Relaxed point defects in CuHg2BSe4 (I-4)

Each is one defect in a periodic cell, named by the atoms that it adds and removes. Nearby atoms may have rearranged, and its site needn't be the most stable one. Unless it was free, the lattice is the bulk crystal's, which may come from another functional.

One Cu vacancy (B6Cu5Hg12Se24, charge -1), relaxed in HSE06:
47
Lattice="2.8876 -8.6629 -5.3832 2.8876 8.6629 -5.3832 8.6629 -2.8876 5.3832" pbc="T T T"
Se 7.376 -0.944 -9.354
Hg 5.812 -2.775 -8.19
Hg 5.744 2.78 -8.173
B 8.697 -0.04 -8.051
Se 3.992 4.467 -6.874
Se 3.936 -1.277 -6.822
Se 9.787 -1.312 -6.838
Se 7.618 1.25 -6.831
Hg 5.732 -5.835 -5.476
Cu 2.899 -2.927 -5.36
Cu 8.658 -2.906 -5.377
Hg 5.762 0.001 -5.402
Cu 2.902 2.893 -5.364
Hg 11.642 -0.1 -5.338
Cu 8.662 2.873 -5.344
Hg 5.7 5.819 -5.333
Se 12.868 -1.971 -3.954
Se 7.059 -7.587 -3.922
Se 4.506 -4.011 -3.917
Se 10.272 -3.977 -3.911
Se 7.03 -1.825 -3.921
Se 4.499 1.797 -3.903
Se 10.298 1.759 -3.946
Se 7.045 3.99 -3.918
Hg 8.636 -5.763 -2.724
B 5.748 -2.886 -2.671
B 11.539 -2.862 -2.661
Hg 8.633 0.005 -2.714
B 5.776 2.91 -2.685
B 11.536 2.859 -2.687
Hg 2.774 0.059 -2.636
Se 10.459 -7.376 -1.475
Se 4.653 -1.606 -1.473
Se 4.668 4.171 -1.48
Se 6.83 -4.157 -1.443
Se 10.455 -1.595 -1.449
Se 0.941 1.596 -1.416
Se 6.857 1.644 -1.448
Se 10.614 4.188 -1.425
Hg 8.728 2.957 -0.082
Hg 8.658 -2.899 0.021
Cu 5.766 -0.012 -0.016
Se 7.403 -1.045 1.444
Se 9.936 -4.728 1.454
Se 9.957 1.125 1.455
Hg 5.881 -2.94 2.739
B 8.699 0.038 2.693

One Cu vacancy (B6Cu5Hg12Se24, atomic moments summing to 0.8 μB), relaxed in HSE06:
47
Lattice="2.8876 -8.6629 -5.3832 2.8876 8.6629 -5.3832 8.6629 -2.8876 5.3832" pbc="T T T"
Se 7.363 -0.95 -9.379
Hg 5.818 -2.763 -8.187
Hg 5.731 2.763 -8.157
B 8.68 -0.052 -8.077
Se 4.004 4.461 -6.873
Se 3.923 -1.279 -6.82
Se 9.782 -1.309 -6.843
Se 7.627 1.253 -6.835
Hg 5.734 -5.836 -5.491
Cu 8.656 -2.889 -5.369
Hg 5.767 0.007 -5.428
Cu 2.905 2.891 -5.361
Cu 2.893 -2.927 -5.346
Hg 11.653 -0.101 -5.341
Cu 8.658 2.866 -5.342
Hg 5.703 5.813 -5.331
Se 12.878 -1.975 -3.967
Se 10.296 1.757 -3.954
Se 7.063 -7.587 -3.909
Se 4.491 -4.02 -3.913
Se 10.27 -3.976 -3.921
Se 7.03 -1.82 -3.911
Se 4.501 1.8 -3.905
Se 7.049 3.99 -3.916
Hg 8.637 -5.749 -2.71
B 5.737 -2.881 -2.685
B 11.543 -2.855 -2.684
Hg 8.636 0.024 -2.698
B 5.78 2.918 -2.692
B 11.531 2.853 -2.693
Hg 2.782 0.071 -2.601
Hg 8.764 5.71 -2.626
Se 10.465 -7.367 -1.478
Se 4.66 -1.598 -1.466
Se 4.669 4.182 -1.48
Se 6.815 -4.157 -1.443
Se 10.461 -1.598 -1.449
Se 0.929 1.598 -1.41
Se 6.846 1.642 -1.44
Se 10.632 4.196 -1.426
Hg 8.739 2.953 -0.106
Hg 8.657 -2.914 0.002
Cu 5.766 -0.014 0.009
Se 7.398 -1.06 1.441
Se 9.949 -4.731 1.475
Se 9.962 1.12 1.465
B 8.696 0.034 2.682
